Relaxed point defects in Zn2InAgS4 (I-4)

Each is one defect in a periodic cell, named by the atoms that it adds and removes. Nearby atoms may have rearranged, and its site needn't be the most stable one. Unless it was free, the lattice is the bulk crystal's, which may come from another functional.

One S vacancy (Ag6In6S23Zn12, charge +2), loosely relaxed in r2SCAN:
47
Lattice="2.8044 -8.4131 -5.5615 2.8044 8.4131 -5.5615 8.4131 -2.8044 5.5615" pbc="T T T"
Zn 5.561 -2.754 -8.435
Ag 8.7 -0.26 -7.975
Zn 5.294 3.122 -7.978
S 4.265 -4.087 -7.001
S 6.91 -1.534 -6.943
S 4.166 1.507 -6.92
In 6.196 -5.21 -6.059
Zn 2.895 -2.788 -5.586
Zn 8.472 -2.694 -5.556
In 5.613 0.039 -5.523
Zn 8.413 2.772 -5.503
In 5.622 5.604 -5.496
S 12.666 -4.213 -4.21
S 7.219 -4.136 -4.161
S 4.077 -1.374 -4.2
S 9.667 -1.292 -4.173
S 4.034 4.227 -4.186
S 7.098 1.432 -4.121
Zn 2.763 -0.021 -2.86
Zn 8.44 -5.599 -2.799
Ag 5.589 -2.769 -2.781
Ag 11.127 -2.78 -2.791
Zn 8.385 0.045 -2.753
Ag 5.482 2.81 -2.651
S 9.781 -9.939 -1.425
S 7.057 -6.816 -1.366
S 9.827 -4.39 -1.38
S 1.465 -1.308 -1.4
S 7.064 -1.296 -1.383
S 9.792 1.284 -1.372
S 7.007 4.376 -1.391
S 4.215 -4.326 -1.341
S 4.16 1.1 -1.348
Zn 10.876 5.191 -0.4
In 8.418 -8.409 -0.001
In 8.428 -2.857 -0.021
Zn 5.688 -0.071 0.021
Zn 11.159 -0.018 0.018
In 8.333 2.76 -0.021
S 10.084 -7.109 1.303
S 6.903 -4.223 1.394
S 4.358 -1.42 1.386
S 9.927 -1.447 1.371
S 6.84 1.404 1.385
Ag 8.494 -5.708 2.732
Zn 5.617 -2.834 2.735
Ag 8.426 0.004 2.75

One S vacancy (Ag6In6S23Zn12, charge -2), loosely relaxed in r2SCAN:
47
Lattice="2.8044 -8.4131 -5.5615 2.8044 8.4131 -5.5615 8.4131 -2.8044 5.5615" pbc="T T T"
Zn 5.51 0.261 -10.607
Zn 5.572 2.184 -8.798
Zn 5.63 -2.854 -8.268
S 7.069 -1.396 -7.079
S 4.206 1.502 -6.909
S 4.395 -4.148 -6.795
Zn 8.502 -2.668 -5.652
In 5.615 -0.035 -5.568
Zn 2.913 -2.89 -5.538
Zn 2.807 2.794 -5.543
In 5.691 -5.797 -5.112
S 7.379 -4.031 -4.184
S 9.765 -1.304 -4.216
S 7.185 1.369 -4.217
S 4.076 4.241 -4.211
S 12.682 -4.368 -4.121
S 4.091 -1.391 -4.139
Ag 4.873 -7.838 -3.431
Zn 8.419 -5.569 -2.807
Ag 11.172 -2.842 -2.762
Zn 8.431 -0.011 -2.802
Ag 5.631 2.826 -2.813
Ag 5.618 -2.934 -2.726
Zn 2.829 0 -2.686
S 6.958 -6.907 -1.527
S 4.072 -4.489 -1.495
S 7.069 -1.286 -1.365
S 4.274 1.275 -1.411
S 9.81 1.261 -1.402
S 7.088 4.367 -1.409
S 9.815 -9.961 -1.332
S 9.822 -4.429 -1.306
S 1.378 -1.14 -1.239
In 8.434 -8.308 -0.092
Zn 5.596 -5.6 -0.113
In 2.817 -2.835 -0.107
In 8.46 -2.824 0.009
Zn 5.556 -0.047 -0.014
In 8.376 2.754 -0.002
S 6.865 -4.194 1.343
S 10.041 -7.121 1.397
S 4.215 -1.38 1.401
S 9.969 -1.439 1.411
S 6.85 1.368 1.389
Zn 5.618 -2.741 2.74
Ag 8.525 -5.551 2.805
Ag 8.472 0.073 2.885

One S vacancy (Ag6In6S23Zn12, charge +1, atomic moments summing to 0.7 μB), relaxed in r2SCAN:
47
Lattice="2.8044 -8.4131 -5.5615 2.8044 8.4131 -5.5615 8.4131 -2.8044 5.5615" pbc="T T T"
Zn 5.522 -2.772 -8.406
Ag 8.708 -0.273 -7.962
Zn 5.286 3.137 -7.956
S 4.15 -4.019 -7.007
S 6.908 -1.537 -6.936
S 4.166 1.511 -6.902
In 6.372 -5.026 -6.298
Zn 2.85 -2.771 -5.597
Zn 8.44 -2.741 -5.506
In 5.61 0.019 -5.517
Zn 8.423 2.778 -5.518
In 5.598 5.609 -5.496
S 12.679 -4.205 -4.214
S 4.062 -1.387 -4.208
S 9.671 -1.305 -4.174
S 7.143 1.394 -4.156
S 4.03 4.232 -4.191
S 7.203 -4.137 -4.089
Zn 8.435 -5.585 -2.799
Ag 5.587 -2.755 -2.774
Ag 11.137 -2.784 -2.79
Zn 2.8 -0.018 -2.836
Zn 8.418 5.568 -2.812
Zn 8.39 0.018 -2.74
Ag 5.568 2.76 -2.727
S 9.788 -9.932 -1.434
S 7.068 -6.822 -1.359
S 9.803 -4.362 -1.373
S 1.45 -1.306 -1.408
S 7.066 -1.293 -1.361
S 4.191 1.038 -1.359
S 9.777 1.281 -1.36
S 7.032 4.373 -1.369
S 4.214 -4.314 -1.331
Zn 10.877 5.203 -0.403
In 8.419 -8.418 0
In 8.42 -2.847 -0.018
Zn 5.648 -0.079 0.012
Zn 11.147 -0.012 0.035
In 8.322 2.755 0.003
S 10.068 -7.112 1.321
S 6.901 -4.226 1.397
S 9.936 -1.466 1.38
S 4.352 -1.447 1.398
S 6.82 1.39 1.387
Ag 8.48 -5.713 2.742
Ag 8.447 0.006 2.736

One S vacancy (Ag6In6S23Zn12, charge -1, atomic moments summing to 0.6 μB), loosely relaxed in r2SCAN:
47
Lattice="2.8044 -8.4131 -5.5615 2.8044 8.4131 -5.5615 8.4131 -2.8044 5.5615" pbc="T T T"
Zn 5.685 0.006 -10.866
Zn 5.644 -2.854 -8.283
S 7.062 -1.395 -7.09
S 4.257 1.512 -6.966
S 4.35 -4.137 -6.832
Zn 2.884 -2.86 -5.562
Zn 8.447 -2.719 -5.649
In 5.635 -0.025 -5.576
Zn 2.832 2.8 -5.589
In 5.532 -5.767 -5.177
S 7.29 -4.137 -4.213
S 4.096 -1.38 -4.173
S 9.7 -1.339 -4.207
S 7.158 1.387 -4.189
S 4.087 4.214 -4.203
S 12.729 -4.325 -4.131
Ag 4.769 -7.798 -3.426
Zn 2.933 -5.843 -2.917
Zn 8.411 -5.595 -2.79
Ag 5.657 -2.855 -2.783
Ag 11.179 -2.829 -2.781
Zn 8.409 0.002 -2.783
Zn 2.843 0.005 -2.739
Ag 5.594 2.792 -2.727
S 6.956 -6.941 -1.515
S 4.166 -4.406 -1.433
S 9.806 1.267 -1.395
S 7.077 4.358 -1.395
S 9.861 -9.996 -1.31
S 9.807 -4.402 -1.33
S 7.042 -1.26 -1.347
S 1.42 -1.243 -1.337
S 4.168 1.283 -1.328
In 8.417 -8.388 -0.081
Zn 5.642 -5.64 -0.061
In 2.838 -2.819 -0.015
In 8.446 -2.808 0.005
Zn 5.548 -0.024 0.023
In 8.391 2.771 0.016
S 10.052 -7.141 1.362
S 6.865 -4.179 1.358
S 9.995 -1.433 1.375
S 6.866 1.378 1.4
S 4.218 -1.347 1.458
Ag 8.488 -5.628 2.73
Zn 5.618 -2.746 2.776
Ag 8.469 0.02 2.841

One Zn vacancy (Ag6In6S24Zn11, charge -2), loosely relaxed in r2SCAN:
47
Lattice="2.8044 -8.4131 -5.5615 2.8044 8.4131 -5.5615 8.4131 -2.8044 5.5615" pbc="T T T"
Zn 5.545 -2.807 -8.375
S 6.998 -1.568 -6.955
S 4.244 1.563 -6.961
S 4.25 -4.097 -6.923
Zn 2.809 -2.84 -5.569
Zn 8.436 -2.81 -5.567
In 5.621 -0.002 -5.614
Zn 2.817 2.812 -5.568
In 5.562 -5.676 -5.489
S 4.016 -6.998 -4.223
S 7.169 -4.238 -4.195
S 12.815 -4.241 -4.213
S 4.085 -1.374 -4.219
S 9.677 -1.365 -4.19
S 7.152 1.368 -4.196
S 4.077 4.23 -4.199
Ag 5.568 -8.35 -2.825
Zn 2.885 -5.612 -2.832
Zn 8.409 -5.619 -2.777
Ag 11.278 -2.851 -2.844
Ag 5.608 -2.819 -2.78
Zn 8.418 -0.003 -2.781
Ag 5.609 2.815 -2.776
Zn 2.792 -0.066 -2.75
S 7.041 -6.868 -1.358
S 9.788 -4.34 -1.371
S 7.039 -1.264 -1.362
S 1.421 -1.207 -1.359
S 4.182 1.271 -1.381
S 9.773 1.26 -1.372
S 7.047 4.334 -1.374
S 9.783 -10.005 -1.341
S 4.181 -4.342 -1.348
In 8.474 -8.464 -0.06
In 2.739 -2.742 -0.072
Zn 5.626 -5.595 0.008
In 8.419 -2.808 0.035
Zn 5.57 -0.002 0.009
In 8.456 2.843 0.075
S 9.943 -7.029 1.379
S 6.856 -4.171 1.395
S 4.317 -1.436 1.365
S 9.981 -1.428 1.38
S 6.858 1.414 1.373
Ag 8.461 -5.568 2.847
Zn 5.612 -2.726 2.812
Ag 8.362 -0.051 2.843

One In vacancy (Ag6In5S24Zn12, charge -3), relaxed in r2SCAN:
47
Lattice="2.8044 -8.4131 -5.5615 2.8044 8.4131 -5.5615 8.4131 -2.8044 5.5615" pbc="T T T"
Zn 5.614 -0.012 -11.076
Zn 5.716 -2.763 -8.258
Zn 5.514 2.773 -8.251
Ag 8.326 -0.082 -8.243
S 4.219 -4.072 -6.941
S 6.908 -1.51 -6.845
S 4.332 1.51 -6.841
Zn 8.341 -2.748 -5.66
Zn 2.896 2.742 -5.652
In 5.59 -5.605 -5.562
In 5.617 5.571 -5.554
Zn 2.865 -2.741 -5.477
In 11.177 -0.009 -5.535
Zn 8.344 2.734 -5.506
S 4.083 -1.297 -4.28
S 7.131 1.301 -4.289
S 4.059 -6.97 -4.168
S 7.156 -4.245 -4.194
S 12.759 -4.244 -4.154
S 9.674 -1.424 -4.185
S 4.049 4.232 -4.188
Ag 5.536 -2.711 -2.89
Zn 2.844 -0.091 -2.87
Zn 8.378 0.095 -2.881
Ag 5.686 2.724 -2.891
Zn 8.41 -5.598 -2.786
Ag 11.227 2.797 -2.772
Zn 8.412 5.59 -2.791
Ag 11.3 -2.697 -2.674
S 9.778 -9.968 -1.359
S 7.05 -6.874 -1.397
S 9.793 -4.35 -1.389
S 4.215 -4.316 -1.393
S 7.057 -1.251 -1.406
S 9.788 1.25 -1.366
S 4.15 1.269 -1.395
S 7.043 4.328 -1.386
S 1.434 -1.253 -1.347
Zn 5.601 -0.005 -0.057
In 8.446 -2.774 -0.029
In 8.445 2.812 -0.012
S 6.89 -4.163 1.345
S 6.861 1.428 1.346
S 9.954 -7.051 1.354
S 4.357 -1.413 1.372
S 9.951 -1.405 1.377
Ag 8.405 0.001 2.786

One In vacancy (Ag6In5S24Zn12, charge -2, atomic moments summing to 0.7 μB), relaxed in r2SCAN:
47
Lattice="2.8044 -8.4131 -5.5615 2.8044 8.4131 -5.5615 8.4131 -2.8044 5.5615" pbc="T T T"
Zn 5.62 -0.011 -11.084
Ag 8.334 -0.081 -8.273
Zn 5.713 -2.763 -8.245
Zn 5.553 2.768 -8.243
S 4.219 -4.066 -6.941
S 6.945 -1.506 -6.852
S 4.253 1.505 -6.902
In 5.597 -5.605 -5.573
Zn 8.353 -2.763 -5.63
Zn 2.875 2.748 -5.617
In 5.61 5.581 -5.552
Zn 2.87 -2.74 -5.475
In 11.199 0.011 -5.541
Zn 8.354 2.737 -5.498
S 4.107 -1.276 -4.305
S 7.12 1.28 -4.317
S 4.065 -6.969 -4.168
S 12.771 -4.251 -4.154
S 7.15 -4.234 -4.185
S 9.667 -1.391 -4.175
S 4.062 4.219 -4.171
Ag 5.524 -2.701 -2.891
Zn 2.856 -0.1 -2.859
Zn 8.365 0.108 -2.855
Ag 5.701 2.707 -2.903
Zn 8.407 -5.603 -2.781
Zn 8.405 5.595 -2.777
Ag 11.254 -2.723 -2.736
S 9.778 -9.967 -1.352
S 7.039 -6.872 -1.39
S 9.796 -4.351 -1.386
S 4.218 -4.312 -1.389
S 1.434 -1.257 -1.357
S 7.05 -1.249 -1.409
S 4.164 1.265 -1.403
S 9.798 1.253 -1.366
S 7.03 4.314 -1.384
In 8.439 -2.776 -0.024
Zn 5.598 -0.006 -0.048
In 8.441 2.804 0.001
S 9.973 -7.05 1.38
S 6.877 -4.159 1.352
S 4.353 -1.416 1.38
S 9.961 -1.417 1.384
S 6.858 1.424 1.354
Ag 8.413 -5.607 2.771
Ag 8.405 -0.004 2.783

One interstitial S atom (Ag6In6S25Zn12, charge -2), loosely relaxed in r2SCAN:
49
Lattice="2.8044 -8.4131 -5.5615 2.8044 8.4131 -5.5615 8.4131 -2.8044 5.5615" pbc="T T T"
Zn 5.187 -2.934 -8.505
Ag 8.424 -0.045 -8.18
S 6.907 -1.607 -6.991
S 4.247 1.564 -6.966
S 4.742 -4.299 -6.527
Zn 3.032 -8.142 -5.682
Zn 3.026 -3.038 -5.634
In 5.632 -0.024 -5.63
In 5.453 5.58 -5.573
Zn 8.35 -2.72 -5.52
Zn 8.363 2.8 -5.534
In 6.294 -5.775 -5.246
S 8.608 -6.683 -4.623
S 13.001 -3.882 -4.362
S 4.078 -1.424 -4.301
S 4.3 -6.931 -4.15
S 9.705 -1.315 -4.18
S 7.103 1.384 -4.175
S 3.958 4.211 -4.203
S 7.24 -3.84 -3.83
S 11.406 -6.477 -3.361
Zn 2.746 -0.101 -2.997
Zn 2.889 -5.664 -2.822
Ag 11.265 -2.848 -2.839
Zn 8.414 0.046 -2.786
Zn 8.35 5.615 -2.807
Zn 8.486 -5.497 -2.685
Ag 5.532 2.853 -2.724
Ag 5.429 -2.635 -2.605
S 4.119 1.066 -1.659
S 9.728 -9.889 -1.455
S 1.412 -1.261 -1.48
S 9.754 1.344 -1.42
S 7.001 4.397 -1.356
S 7.038 -6.799 -1.321
S 9.925 -4.389 -1.289
S 4.123 -4.34 -1.336
S 7.114 -1.239 -1.324
Zn 5.41 -0.204 -0.169
Zn 11.157 0.027 -0.076
In 8.424 -8.372 -0.004
In 8.439 -2.876 -0.035
In 8.455 2.96 0.09
S 4.223 -1.505 1.349
S 9.94 -1.459 1.275
S 10.029 -7.072 1.36
S 6.832 -4.17 1.364
Ag 8.423 -5.642 2.694
Ag 8.915 -0.308 3.289

One interstitial Ag atom (Ag7In6S24Zn12, charge +1), relaxed in r2SCAN:
49
Lattice="2.8044 -8.4131 -5.5615 2.8044 8.4131 -5.5615 8.4131 -2.8044 5.5615" pbc="T T T"
Zn 5.689 -2.768 -8.433
S 7.005 -1.522 -6.966
S 4.29 1.555 -7.021
S 4.426 -3.901 -6.817
Zn 2.884 2.84 -5.687
Zn 8.43 -2.779 -5.599
In 5.616 0.014 -5.595
In 5.729 -5.602 -5.511
Zn 2.817 -2.736 -5.506
In 11.152 0.028 -5.501
Zn 2.841 8.389 -5.532
S 4.08 4.24 -4.259
S 4.109 -6.969 -4.217
S 7.236 -4.206 -4.167
S 12.768 -4.229 -4.19
S 9.643 -1.379 -4.169
S 4.102 -1.345 -4.17
S 7.163 1.388 -4.227
Ag 5.638 2.838 -2.852
Ag 5.623 -8.404 -2.781
Zn 2.862 -5.59 -2.817
Ag 5.637 -2.811 -2.845
Ag 11.235 -2.773 -2.806
Zn 8.395 0.026 -2.81
Zn 8.422 -5.605 -2.74
Zn 2.834 -0.015 -2.748
Ag 11.232 -8.37 -1.53
S 4.186 1.32 -1.457
S 7.022 4.419 -1.481
S 7.044 -6.866 -1.39
S 9.861 -4.385 -1.436
S 4.211 -4.32 -1.418
S 7.045 -1.264 -1.422
S 1.418 -1.237 -1.406
S 9.791 1.291 -1.427
S 9.651 -10.068 -1.286
In 8.41 -2.89 -0.128
In 2.82 -2.793 -0.063
Zn 5.558 -0.002 -0.127
In 8.439 2.932 -0.127
Zn 5.597 -5.601 -0.04
S 10.129 -1.588 1.171
S 6.745 1.592 1.177
S 6.874 -4.172 1.32
S 4.34 -1.372 1.302
S 9.976 -7.021 1.371
Ag 8.402 -0.038 1.364
Zn 5.581 -2.773 2.64
Ag 8.42 -5.575 2.743

One interstitial Zn atom (Ag6In6S24Zn13, charge +2), relaxed in r2SCAN:
49
Lattice="2.8044 -8.4131 -5.5615 2.8044 8.4131 -5.5615 8.4131 -2.8044 5.5615" pbc="T T T"
Zn 5.625 -2.773 -8.322
Ag 8.402 0.018 -8.314
S 4.282 1.554 -6.956
S 4.281 -4.035 -6.91
S 6.98 -1.515 -6.92
Zn 8.409 -2.738 -5.558
Zn 2.996 2.822 -5.567
Zn 8.392 2.764 -5.566
Zn 2.851 -8.349 -5.539
In 5.64 -5.569 -5.517
Zn 2.853 -2.843 -5.497
In 5.61 0.004 -5.548
S 4.107 -6.951 -4.173
S 7.236 -4.224 -4.165
S 9.706 -1.372 -4.175
S 4.055 -1.339 -4.151
S 7.142 1.376 -4.163
S 4.076 4.271 -4.163
S 12.819 -4.144 -4.138
Ag 5.59 -2.848 -2.858
Zn 8.433 0.004 -2.866
Zn 2.869 -5.587 -2.765
Ag 5.639 2.843 -2.801
Zn 8.392 -5.604 -2.712
Ag 11.225 -2.765 -2.747
Zn 2.825 -0.038 -2.685
S 9.805 -9.947 -1.374
S 7.053 -6.879 -1.36
S 9.887 -4.422 -1.406
S 4.218 -4.318 -1.351
S 4.167 1.339 -1.419
S 6.996 4.453 -1.436
S 1.417 -1.254 -1.342
S 7.114 -1.281 -1.284
S 9.739 1.291 -1.278
In 8.446 -8.4 0.019
In 8.434 -3.087 0.012
In 2.826 -2.794 0.013
Zn 5.445 0.028 -0.047
In 8.432 3.117 -0.016
Zn 8.431 0.004 0.208
S 9.946 -1.465 1.296
S 6.915 1.482 1.262
S 9.978 -7.041 1.42
S 6.82 -4.24 1.424
S 4.345 -1.381 1.382
Ag 8.478 -5.568 2.753
Zn 5.621 -2.735 2.755
Ag 8.439 0.04 2.916

One interstitial Zn atom (Ag6In6S24Zn13, charge +1, atomic moments summing to 0.7 μB), loosely relaxed in r2SCAN:
49
Lattice="2.8044 -8.4131 -5.5615 2.8044 8.4131 -5.5615 8.4131 -2.8044 5.5615" pbc="T T T"
Zn 5.624 -2.753 -8.327
Ag 8.418 0.024 -8.301
S 4.269 1.566 -6.963
S 4.297 -4.041 -6.92
S 6.985 -1.512 -6.91
Zn 2.854 -8.34 -5.552
In 5.567 -0.013 -5.562
In 5.645 -5.564 -5.523
Zn 2.868 -2.859 -5.508
Zn 8.388 -2.736 -5.508
Zn 3.02 2.841 -5.524
Zn 8.367 2.787 -5.547
S 4.112 -6.953 -4.169
S 12.823 -4.138 -4.163
S 9.692 -1.338 -4.167
S 7.085 1.387 -4.209
S 4.114 4.32 -4.157
S 7.241 -4.25 -4.136
S 4.045 -1.354 -4.137
Ag 5.613 -2.84 -2.852
Zn 8.377 0.046 -2.891
Zn 2.869 -5.592 -2.758
Ag 11.214 -2.756 -2.768
Ag 5.657 2.865 -2.79
Zn 8.451 -5.641 -2.713
Zn 2.817 0.007 -2.704
S 10.003 -4.511 -1.481
S 9.807 -9.925 -1.374
S 4.211 -4.303 -1.361
S 1.432 -1.238 -1.353
S 7.027 -1.171 -1.362
S 4.165 1.362 -1.424
S 6.972 4.47 -1.381
S 7.049 -6.854 -1.346
S 9.731 1.26 -1.265
Zn 5.449 0.049 -0.073
In 8.441 -8.387 0.019
In 8.375 -3.188 -0.023
In 2.851 -2.757 0.01
In 8.436 3.08 -0.026
Zn 8.421 -0.097 0.183
S 10.023 -1.414 1.297
S 6.931 1.455 1.257
S 9.988 -7.045 1.423
S 4.366 -1.362 1.392
S 6.715 -4.352 1.571
Ag 8.489 -5.597 2.784
Zn 5.603 -2.745 2.79
Ag 8.486 0.012 2.874

One interstitial In atom (Ag6In7S24Zn12, charge +3), loosely relaxed in r2SCAN:
49
Lattice="2.8044 -8.4131 -5.5615 2.8044 8.4131 -5.5615 8.4131 -2.8044 5.5615" pbc="T T T"
Zn 5.55 -2.68 -8.473
Ag 8.274 -0.066 -8.295
Zn 5.472 2.795 -8.307
S 4.09 1.522 -6.951
S 4.103 -4.123 -6.931
S 6.828 -1.6 -6.929
Zn 8.297 -2.803 -5.578
In 5.475 -0.012 -5.595
Zn 8.289 2.761 -5.587
Zn 13.979 -2.842 -5.545
In 11.034 0.044 -5.514
In 5.547 -5.736 -5.329
S 4.001 4.366 -4.362
S 7.092 -4.247 -4.176
S 12.616 -4.178 -4.217
S 3.934 -1.382 -4.207
S 9.558 -1.41 -4.213
S 7.044 1.324 -4.246
S 3.908 -7.045 -4.116
Zn 8.295 -0.03 -2.851
Zn 8.286 5.554 -2.866
Ag 5.492 -2.81 -2.823
Ag 11.089 -2.783 -2.797
Ag 2.995 2.801 -2.755
Ag 5.723 2.841 -2.846
Ag 11.139 2.776 -2.8
Zn 8.283 -5.6 -2.719
Zn 2.717 -0.094 -2.747
S 9.643 1.256 -1.46
S 9.671 -9.962 -1.387
S 6.911 -6.897 -1.412
S 4.117 -4.383 -1.43
S 9.706 -4.347 -1.398
S 1.309 -1.282 -1.4
S 6.936 -1.283 -1.434
S 6.951 4.389 -1.373
S 4.13 1.175 -1.269
Zn 11.147 0.102 -0.175
In 8.181 -2.924 -0.107
In 2.866 -2.733 -0.133
In 8.384 2.852 -0.1
Zn 5.617 -0.123 0.034
Zn 10.989 -5.561 0.087
S 9.748 -1.426 1.344
S 9.851 -7.08 1.375
S 6.75 -4.25 1.369
S 4.261 -1.397 1.395
S 6.815 1.442 1.378
In 8.239 -0.014 2.804

One interstitial In atom (Ag6In7S24Zn12, charge +1), relaxed in r2SCAN:
49
Lattice="2.8044 -8.4131 -5.5615 2.8044 8.4131 -5.5615 8.4131 -2.8044 5.5615" pbc="T T T"
Zn 5.753 -2.632 -8.338
S 4.358 1.505 -7.006
S 7.148 -1.492 -6.932
S 4.445 -3.961 -6.796
Zn 2.931 2.78 -5.747
Zn 8.51 -2.819 -5.557
In 5.701 -0.009 -5.568
In 5.605 5.553 -5.58
In 5.807 -5.603 -5.493
Zn 2.823 -2.779 -5.549
Zn 8.412 2.798 -5.523
In 11.231 0.019 -5.444
S 4.216 -6.948 -4.185
S 12.909 -4.09 -4.204
S 4.109 -1.361 -4.233
S 7.16 1.396 -4.157
S 4.043 4.22 -4.2
S 7.121 -4.043 -4.121
S 9.706 -1.392 -4.148
Ag 5.766 -8.374 -2.797
Zn 2.916 -5.616 -2.806
Ag 11.267 -2.822 -2.783
Zn 2.838 -0.062 -2.811
Zn 8.436 0.016 -2.808
Ag 5.641 2.883 -2.779
Zn 8.293 -5.459 -2.715
Ag 5.541 -2.702 -2.692
Zn 8.406 5.504 -2.746
S 9.896 1.249 -1.512
S 4.147 1.281 -1.502
S 4.228 -4.358 -1.365
S 9.831 -4.349 -1.397
S 1.479 -1.287 -1.413
S 7.077 -1.216 -1.37
S 9.775 -10.028 -1.274
S 7.075 -6.843 -1.3
S 7.119 4.266 -1.305
Zn 5.46 -0.077 -0.158
In 8.39 -2.84 -0.054
Zn 0.231 0.036 0.011
In 8.609 2.748 0.058
S 6.369 1.72 1.065
S 10.086 -1.54 1.246
S 10.062 -7.045 1.376
S 6.897 -4.182 1.376
S 4.365 -1.502 1.361
In 9.302 0.808 2.02
Ag 6.735 -0.025 2.588
Ag 8.489 -5.597 2.694

One interstitial In atom (Ag6In7S24Zn12, charge +2, atomic moments summing to 0.7 μB), loosely relaxed in r2SCAN:
49
Lattice="2.8044 -8.4131 -5.5615 2.8044 8.4131 -5.5615 8.4131 -2.8044 5.5615" pbc="T T T"
Zn 5.516 -2.698 -8.406
Ag 8.295 -0.029 -8.329
Zn 5.486 2.789 -8.33
S 4.12 1.513 -6.968
S 6.875 -1.565 -6.942
S 4.117 -3.916 -6.787
Zn 8.306 -2.807 -5.576
Zn 13.958 -2.821 -5.565
In 5.483 -0.025 -5.591
Zn 8.286 2.756 -5.584
In 11.056 0.012 -5.522
In 5.53 -5.659 -5.389
S 3.959 4.338 -4.345
S 3.929 -7.023 -4.157
S 7.117 -4.256 -4.167
S 12.633 -4.193 -4.222
S 3.956 -1.367 -4.174
S 9.547 -1.399 -4.194
S 7.029 1.339 -4.232
Zn 8.313 -5.649 -2.752
Ag 5.496 -2.839 -2.841
Ag 11.093 -2.795 -2.798
Zn 2.727 -0.056 -2.755
Zn 8.286 -0.009 -2.83
Ag 5.613 2.823 -2.839
Ag 11.121 2.813 -2.793
Zn 8.293 5.558 -2.849
Ag 2.827 2.792 -2.727
S 9.674 -9.94 -1.409
S 6.93 -6.896 -1.398
S 4.108 -4.381 -1.421
S 9.712 -4.39 -1.434
S 1.324 -1.26 -1.395
S 6.918 -1.287 -1.448
S 9.651 1.266 -1.442
S 6.936 4.361 -1.39
S 4.144 1.182 -1.275
In 8.189 -2.953 -0.171
Zn 11.117 0.032 -0.159
In 2.833 -2.752 -0.103
In 8.353 2.833 -0.071
Zn 5.624 -0.114 0.034
Zn 10.971 -5.515 0.134
S 9.796 -1.561 1.189
S 6.74 -4.237 1.348
S 9.83 -7.071 1.396
S 4.274 -1.406 1.388
S 6.851 1.382 1.4
In 8.392 -0.024 2.826

S in place of one Ag atom (Ag5In6S25Zn12, charge +1), loosely relaxed in r2SCAN:
48
Lattice="2.8044 -8.4131 -5.5615 2.8044 8.4131 -5.5615 8.4131 -2.8044 5.5615" pbc="T T T"
Zn 5.611 -2.773 -8.41
S 4.234 -4.046 -6.998
S 4.208 1.599 -6.964
S 6.948 -1.484 -6.945
In 5.596 -5.552 -5.616
Zn 8.331 -2.764 -5.572
In 5.473 -0.011 -5.628
In 5.55 5.614 -5.551
Zn 2.82 2.889 -5.543
S 4.091 -6.965 -4.247
S 7.149 -4.246 -4.213
S 12.743 -4.182 -4.197
S 4.045 -1.425 -4.206
S 9.648 -1.385 -4.213
S 4.071 4.251 -4.165
S 7.111 1.316 -4.079
Zn 2.764 -0.019 -2.889
Ag 5.601 -8.379 -2.791
Zn 2.827 -5.609 -2.82
Zn 8.373 -5.625 -2.77
Ag 5.603 -2.839 -2.779
Ag 11.196 -2.783 -2.761
Zn 8.485 -0.077 -2.699
S 6.065 2.302 -2.368
S 9.755 -9.922 -1.39
S 9.772 -4.362 -1.399
S 4.146 -4.339 -1.366
S 7.044 -1.311 -1.378
S 1.45 -1.187 -1.382
S 4.234 1.19 -1.425
S 9.792 1.296 -1.379
S 7.05 4.402 -1.377
S 6.974 -6.846 -1.332
Zn 11.187 -11.183 -0.027
In 8.395 -8.391 0.005
Zn 11.193 -5.643 -0.048
Zn 5.6 -5.504 0.005
In 8.431 -2.832 0.007
Zn 5.669 -0.072 0.037
In 8.409 2.8 0.025
S 9.959 -1.402 1.343
S 9.959 -7.034 1.368
S 6.871 -4.176 1.411
S 4.32 -1.411 1.367
S 6.837 1.433 1.372
Zn 5.612 -2.744 2.736
Ag 8.465 -5.587 2.81
Ag 8.402 0.002 2.766

S in place of one Ag atom (Ag5In6S25Zn12, charge +2, atomic moments summing to 0.7 μB), loosely relaxed in r2SCAN:
48
Lattice="2.8044 -8.4131 -5.5615 2.8044 8.4131 -5.5615 8.4131 -2.8044 5.5615" pbc="T T T"
Zn 5.597 -2.718 -8.363
Ag 8.387 0.015 -8.331
S 4.254 -4.076 -7.014
S 4.219 1.594 -6.951
S 6.951 -1.473 -6.917
In 5.598 -5.521 -5.569
Zn 8.389 -2.753 -5.58
In 5.4 -0.083 -5.627
Zn 2.834 2.892 -5.563
In 11.2 0.033 -5.533
S 4.119 -6.976 -4.248
S 7.199 -4.25 -4.227
S 12.74 -4.129 -4.157
S 4.019 -1.511 -4.194
S 9.572 -1.275 -4.198
S 4.037 4.354 -4.215
S 6.813 1.222 -3.841
Zn 2.724 -0.114 -2.912
Zn 2.83 -5.644 -2.831
Zn 8.423 -5.644 -2.803
Ag 5.63 -2.883 -2.8
Ag 11.131 -2.694 -2.788
S 5.507 2.261 -2.671
Zn 8.449 -0.072 -2.579
S 9.759 -9.905 -1.38
S 7.009 -6.848 -1.38
S 9.819 -4.381 -1.422
S 4.132 -4.345 -1.374
S 1.434 -1.202 -1.361
S 4.268 1.065 -1.437
S 7.059 4.454 -1.373
S 7.063 -1.404 -1.337
S 9.774 1.322 -1.349
Zn 5.87 -5.237 -0.242
Zn 11.193 -5.696 -0.067
Zn 11.182 -11.17 -0.02
In 8.534 -2.856 0.031
In 2.817 -2.75 0.004
In 8.422 2.898 0.013
Zn 5.804 -0.134 0.11
S 9.97 -7.05 1.379
S 6.936 -4.162 1.434
S 4.349 -1.381 1.39
S 10.02 -1.397 1.359
S 6.91 1.447 1.354
Ag 8.486 -5.633 2.823
Zn 5.62 -2.755 2.759
Ag 8.42 -0.036 2.76
